Relaxed surfaces of TlTa2S4 (P-6m2)

Miller indices refer to the conventional cell with roughly a = 6.7 Å, c = 8.1 Å. A slab's termination, or an adsorbate's site, needn't be the most stable one. Unless it was free, the lattice is the bulk crystal's, which may come from another functional.

A (0001) slab (16 S, 8 Ta and 4 Tl atoms), relaxed in r2SCAN+rVV10 with the first 10 atoms held:
28
Lattice="6.6845 0 0 -3.3422 5.7889 0 0 0 30.9111" pbc="T T F"
S 0 1.942 12.98
S -1.66 4.818 12.98
S 1.66 4.818 12.98
S 3.342 1.93 13.057
Tl 0 0 15.456
Tl 0 3.859 15.456
S 0 1.942 17.931
S 3.342 1.93 17.854
S -1.66 4.818 17.931
S 1.66 4.818 17.931
Tl 0 3.859 7.754
S 0 1.941 9.923
S 3.342 1.93 9.858
S -1.662 4.819 9.923
S 1.662 4.819 9.923
Ta 0 0 11.446
Ta 3.342 0.068 11.458
Ta 1.73 2.861 11.458
Ta 4.955 2.861 11.458
Ta 0 0 19.461
Ta 3.342 0.063 19.455
Ta 1.725 2.863 19.455
Ta 4.959 2.863 19.455
S 3.342 1.93 21.045
S 0 1.956 20.991
S -1.649 4.811 20.991
S 1.649 4.811 20.991
Tl 0 0 23.121

A (20-23) slab (48 S, 24 Ta and 12 Tl atoms), relaxed in r2SCAN+rVV10 with the first 33 atoms held:
84
Lattice="6.6845 0 0 3.3422 23.6212 0 0 0 26.3679" pbc="T T F"
Ta 3.342 15.109 11.047
Ta 6.684 15.159 11.001
Ta 1.612 3.273 11.07
Ta 5.073 3.273 11.07
Tl 3.342 20.659 11.374
Tl 6.684 8.14 12.028
S 3.342 11.184 12.483
S 6.684 11.245 12.532
S 5.003 23.043 12.544
S 8.366 23.043 12.544
S 3.342 3.633 12.815
S 5.024 15.43 12.828
S 8.345 15.43 12.828
S 6.684 3.677 12.881
Ta 3.342 1.17 13.009
Ta 6.684 1.22 12.963
Ta 4.954 12.956 13.032
Ta 8.415 12.956 13.032
Tl 3.342 6.721 13.336
Tl 3.342 17.822 13.99
S 6.684 20.866 14.445
S 1.682 9.104 14.506
S 5.003 9.104 14.506
S 3.342 20.928 14.494
S 1.66 1.491 14.79
S 5.024 1.491 14.79
S 6.684 13.315 14.777
S 3.342 13.359 14.843
Ta 3.342 10.903 14.924
Ta 6.684 10.853 14.971
Ta 5.073 22.638 14.994
Ta 8.296 22.638 14.994
Tl 6.684 16.403 15.298
Tl 3.315 1.366 7.769
S 6.697 18.56 7.795
S 1.663 6.848 7.996
S 5.017 6.849 7.997
S 3.376 18.843 8.15
Tl 3.337 12.732 8.263
S 1.677 3.693 8.579
S 5.003 3.691 8.579
S 6.711 15.536 8.559
S 3.347 15.591 8.556
Tl 5.424 20.878 8.605
Ta 3.341 5.483 9.112
Ta 6.682 5.461 9.096
Ta 5.058 17.284 9.143
Ta 8.356 17.312 9.147
Tl 6.679 10.964 9.68
S 6.685 1.509 10.521
S 3.343 1.553 10.58
S 5.041 13.357 10.554
S 8.327 13.356 10.556
S 1.665 5.756 10.928
S 5.017 5.756 10.928
S 6.699 17.665 10.94
S 3.356 17.572 10.963
Tl 3.325 3.699 15.877
S 3.372 6.933 16.337
S 6.654 6.887 16.256
S 5.032 18.77 16.443
S 8.337 18.77 16.443
S 3.344 23.021 16.731
S 1.69 11.157 16.767
S 4.994 11.159 16.766
S 6.685 23.045 16.792
Ta 1.662 8.679 16.926
Ta 5.028 8.683 16.929
Ta 6.685 20.588 16.931
Ta 3.343 20.573 16.951
Tl 6.684 2.284 17.301
Tl 6.691 13.268 17.787
Ta 6.707 6.641 18.573
Ta 3.367 6.673 18.654
S 3.326 9.011 18.763
S 6.706 8.979 18.766
Ta 5.034 18.681 18.786
Ta 8.336 18.681 18.785
S 4.992 21.004 18.786
S 8.378 21.004 18.786
S 1.703 4.971 18.88
S 3.343 17.185 19.462
S 5.054 5.677 19.97
S 6.685 17.798 20.198

A (11-22) slab (32 S, 16 Ta and 8 Tl atoms), relaxed in r2SCAN+rVV10 with the first 20 atoms held:
56
Lattice="10.4293 0 0 0 11.5779 0 0 0 25.162" pbc="T T F"
S 7.377 3.859 11.044
S 7.317 9.636 10.994
Ta 5.112 2.929 11.253
Ta 5.036 8.718 11.344
S 2.831 3.847 11.602
S 2.771 9.648 11.553
S 6.239 0.971 12.285
S 6.253 6.76 12.269
Tl 9.218 0 12.581
Ta 4.003 5.789 12.581
Tl 9.218 7.719 12.581
Ta 4.003 11.51 12.581
S 1.767 0.971 12.877
S 1.753 6.76 12.893
S 5.175 3.847 13.56
S 5.235 9.648 13.609
Ta 2.97 8.718 13.818
Ta 2.894 2.929 13.909
S 0.629 3.859 14.118
S 0.689 9.636 14.168
S 8.841 2.456 7.12
S 8.576 9.611 7.125
Tl 3.474 7.477 7.442
Ta 8.069 0.262 7.663
S 5.85 0.945 7.739
S 6.136 6.775 7.704
Ta 7.149 8.681 8.809
Ta 7.167 2.713 8.861
S 5.052 3.9 8.946
S 4.928 9.631 8.993
S 8.449 6.826 9.752
S 8.411 0.881 9.882
Tl 1.148 1.925 9.983
Ta 6.176 5.838 10.025
Ta 6.114 11.554 10.019
Tl 1.028 5.798 10.132
S 3.888 0.974 10.34
S 3.892 6.766 10.302
S 4.124 0.976 14.838
S 4.118 6.779 14.836
Ta 1.832 0.082 15.149
Tl 7.144 1.994 15.132
Ta 1.902 5.723 15.137
Tl 6.796 5.814 15.072
S 10.053 6.643 15.296
S 9.96 1.006 15.388
S 3.065 3.816 16.207
S 2.977 9.677 16.186
Ta 0.838 2.893 16.3
Ta 0.866 8.454 16.336
S 1.826 0.962 17.444
S 2.17 6.685 17.416
Ta 10.366 6.025 17.512
Tl 4.512 0.245 17.676
S 9.742 3.793 17.927
S 9.682 8.226 18.116

A (0001) slab (32 S, 16 Ta and 8 Tl atoms), relaxed in r2SCAN+rVV10:
56
Lattice="6.6845 0 0 0 11.5779 0 0 0 30.9111" pbc="T T F"
Tl 3.342 5.702 7.787
Tl 3.342 11.447 7.777
S 0 1.871 9.899
S 3.342 1.888 9.878
S 1.649 4.745 9.92
S 5.035 4.745 9.92
S 0 7.65 9.876
S 3.342 7.685 9.906
S 1.662 10.532 9.923
S 5.023 10.532 9.923
Ta 3.342 5.737 11.444
Ta 0 11.538 11.439
Ta 1.687 2.793 11.453
Ta 4.998 2.793 11.453
Ta 0 5.776 11.457
Ta 1.627 8.581 11.455
Ta 5.058 8.581 11.455
Ta 3.342 11.561 11.46
S 0 1.869 13
S 3.342 1.868 13.035
S 1.668 4.752 12.976
S 5.016 4.752 12.976
S 3.342 7.663 12.987
S 1.674 10.543 12.976
S 5.01 10.543 12.976
S 0 7.651 13.052
Tl 3.342 5.711 15.446
Tl 0 3.816 15.458
Tl 3.342 9.605 15.453
Tl 0 11.5 15.465
S 0 1.874 17.924
S 3.342 1.862 17.859
S 1.668 4.754 17.935
S 5.017 4.754 17.935
S 0 7.656 17.876
S 3.342 7.658 17.911
S 1.674 10.541 17.936
S 5.01 10.541 17.936
Ta 1.715 2.792 19.456
Ta 4.969 2.792 19.456
Ta 3.342 5.749 19.472
Ta 0 5.772 19.451
Ta 1.655 8.582 19.458
Ta 5.029 8.582 19.458
Ta 0 11.526 19.467
Ta 3.342 11.565 19.454
S 0 1.896 21.005
S 3.342 1.861 21.035
S 1.68 4.743 20.988
S 5.004 4.743 20.988
S 0 7.677 21.033
S 3.342 7.66 21.012
S 1.693 10.534 20.991
S 4.991 10.534 20.991
Tl 0 5.658 23.134
Tl 0 11.491 23.124

A (20-21) slab (32 S, 16 Ta and 8 Tl atoms), relaxed in r2SCAN+rVV10 with the first 23 atoms held:
56
Lattice="6.6845 0 0 3.3422 17.0255 0 0 0 25.7881" pbc="T T F"
Ta 3.342 15.08 11.397
Ta 1.612 6.533 11.494
Ta 5.073 6.533 11.494
Ta 6.684 15.057 11.462
S 6.684 4.707 11.823
S 3.342 4.785 11.838
Tl 3.342 10.637 11.915
S 5.003 13.291 11.856
S 8.366 13.291 11.856
Tl 3.342 1.796 12.823
S 3.342 7.656 12.877
S 6.684 7.725 12.915
S 5.003 16.163 12.894
S 8.366 16.163 12.894
Ta 6.684 5.583 14.119
Ta 3.342 5.56 14.184
Ta 5.073 14.061 14.216
Ta 8.296 14.061 14.216
S 6.684 12.236 14.546
Tl 6.684 1.14 14.637
S 1.66 3.794 14.578
S 5.024 3.794 14.578
S 3.342 12.313 14.56
S 3.346 8.098 6.724
S 1.668 0.214 6.907
Tl 2.834 2.6 8.265
Ta 3.344 7.402 8.79
Ta 4.946 16.147 8.861
S 3.427 14.235 8.993
S 6.702 14.387 8.993
S 1.698 5.591 9.077
S 4.965 5.577 9.076
Ta 6.664 7.262 9.141
Ta 8.526 16.013 9.129
Tl 6.67 11.605 9.935
S 4.976 8.703 10.089
S 8.376 8.693 10.084
S 3.368 0.266 10.192
S 0.072 0.358 10.293
Tl 3.4 9.39 15.543
S 1.678 6.725 15.623
S 5.01 6.693 15.611
S 3.373 15.195 15.622
S 6.673 15.243 15.665
Ta 1.537 4.618 16.847
Ta 6.824 13.112 16.799
Ta 5.152 4.606 16.853
Ta 3.195 13.083 16.861
S 6.687 2.747 17.23
S 8.359 11.229 17.203
Tl 6.522 8.584 17.443
S 5.025 12.539 18.241
S 3.34 4.079 18.262
S 6.686 5.809 18.312
S 8.363 14.281 18.32
Tl 3.525 16.51 18.314

A (20-23) slab (48 S, 24 Ta and 12 Tl atoms), relaxed in r2SCAN+rVV10 with the first 30 atoms held:
84
Lattice="6.6845 0 0 3.3422 23.6212 0 0 0 26.0177" pbc="T T F"
Tl 6.684 10.977 10.72
Tl 6.684 22.078 11.374
S 6.684 1.501 11.829
S 3.342 1.563 11.878
S 5.024 13.36 11.89
S 8.345 13.36 11.89
S 1.682 5.747 12.174
S 5.003 5.747 12.174
S 3.342 17.572 12.161
S 6.684 17.615 12.227
Ta 6.684 15.159 12.309
Ta 1.612 3.273 12.378
Ta 5.073 3.273 12.378
Ta 3.342 15.109 12.355
Tl 3.342 20.659 12.682
Tl 6.684 8.14 13.336
S 3.342 11.184 13.791
S 6.684 11.245 13.84
S 5.003 23.043 13.852
S 8.366 23.043 13.852
S 3.342 3.633 14.123
S 5.024 15.43 14.136
S 8.345 15.43 14.136
S 6.684 3.677 14.189
Ta 3.342 1.17 14.317
Ta 6.684 1.22 14.271
Ta 4.954 12.956 14.34
Ta 8.415 12.956 14.34
Tl 3.342 6.721 14.644
Tl 3.342 17.822 15.298
S 5.02 20.793 7.352
S 8.349 20.793 7.351
Tl 6.684 3.24 7.527
S 3.342 9.217 7.578
S 6.684 9.248 7.663
S 6.684 6.06 7.944
S 3.342 6.016 7.956
S 5.005 17.649 7.952
S 8.364 17.649 7.953
Ta 3.342 19.433 8.459
Ta 6.685 19.404 8.457
Ta 1.708 7.765 8.62
Ta 4.976 7.766 8.62
Tl 3.341 1.341 8.994
Tl 3.342 12.63 9.458
S 1.696 3.714 9.89
S 4.989 3.714 9.89
S 3.342 15.516 9.903
S 6.684 15.469 9.875
S 5.014 19.714 10.295
S 8.355 19.715 10.296
Ta 3.342 5.516 10.38
Ta 6.685 5.47 10.41
S 6.684 7.941 10.428
Ta 5.061 17.224 10.413
Ta 8.307 17.224 10.414
S 3.342 7.997 10.469
S 6.713 20.83 15.62
S 3.303 20.898 15.699
S 1.696 9.086 15.765
S 4.988 9.086 15.766
S 1.65 1.489 16.125
S 5.036 1.491 16.128
S 6.682 13.326 16.083
S 3.342 13.353 16.138
Ta 3.342 10.893 16.272
Ta 6.684 10.872 16.297
Ta 5.029 22.617 16.278
Ta 8.324 22.623 16.283
Tl 6.71 16.202 16.62
Tl 3.345 3.732 16.975
Ta 6.65 20.572 17.944
Ta 3.333 20.575 18.017
Ta 1.69 8.942 18.106
Ta 4.995 8.942 18.107
S 1.648 11.274 18.126
S 5.036 11.273 18.126
S 4.977 18.85 18.128
S 3.348 22.935 18.115
S 6.654 22.925 18.129
Tl 6.718 2.204 18.461
S 6.685 7.346 18.59
S 8.312 19.692 19.399
S 3.342 8.127 19.576

A (10-11) slab (48 S, 24 Ta and 12 Tl atoms), relaxed in r2SCAN+rVV10 with the first 32 atoms held:
84
Lattice="10.4293 0 0 -4.2843 12.6639 0 0 0 28.9729" pbc="T T F"
S 7.317 0.7 12.141
S 6.239 3.886 12.141
S 5.175 7.032 12.141
S 4.097 10.218 12.141
S 2.771 0.938 12.647
S 0.629 7.269 12.647
S 1.767 4.126 12.682
S -0.376 10.458 12.682
Ta 5.036 0.002 12.833
Ta 4.003 3.056 12.833
Tl 9.218 3.118 12.805
Ta 2.894 6.334 12.833
Ta 1.861 9.388 12.833
Tl 7.075 9.45 12.805
Tl 7.075 5.922 14.369
Tl 4.933 12.254 14.369
S 5.235 1.771 14.527
S 4.111 4.919 14.472
S 3.092 8.103 14.527
S 1.969 11.251 14.472
S 0.689 1.986 15.042
S -0.389 5.172 15.042
S -1.453 8.318 15.042
S -2.531 11.504 15.042
Ta 2.97 1.005 15.095
Ta 0.828 7.337 15.095
Ta 1.861 4.158 15.15
Ta -0.281 10.49 15.15
S 3.033 2.779 16.832
S 1.955 5.965 16.832
S 0.891 9.111 16.832
S -0.187 12.297 16.832
S -3.728 11.103 6.694
S 7.907 6.199 6.854
S 6.241 2.136 7.82
S 2.843 11.444 7.842
S 4.128 8.416 7.888
S 4.855 5.173 8.022
Tl 3.511 1.151 8.094
Tl 1.301 7.618 8.116
Ta 7.118 4.442 8.3
Ta 6.213 7.139 8.309
Ta 5.129 10.687 8.269
Ta 8.227 0.771 8.513
Tl -1.622 10.237 8.478
S 8.548 2.939 9.704
Tl 1.114 3.945 9.753
S 6.408 9.149 9.785
S 5.413 12.344 10.03
S 7.373 6.014 10.084
S 3.921 3.039 10.343
S 2.82 6.295 10.345
S 1.76 9.429 10.323
S 0.686 12.577 10.331
Ta 6.216 2.065 10.421
Ta 4.048 8.453 10.439
Ta 2.966 11.598 10.424
Ta 5.067 5.236 10.479
S 8.816 2.98 17.335
S 7.892 6.159 17.337
S 6.815 9.369 17.254
Tl 2.743 11.547 17.439
S 5.738 12.567 17.358
Ta 0.75 2.056 17.489
Tl 4.93 5.131 17.454
Ta -0.303 5.156 17.489
Ta -1.384 8.363 17.505
Ta -2.446 11.516 17.503
Tl 4.771 1.54 18.992
S 1.935 0.716 19.188
S -0.216 6.924 19.187
S -1.233 10.166 19.16
S 0.82 3.811 19.291
Tl 2.658 8.013 19.306
S 5.614 7.244 19.463
S 4.592 10.345 19.505
Ta 9.058 3.059 19.654
Ta 6.943 9.407 19.685
Ta 7.86 6.578 19.831
Ta 5.987 12.229 19.848
S 8.704 1.094 20.812
S 7.552 4.402 20.778
S -2.308 8.086 21.509
S -3.313 11.179 21.513
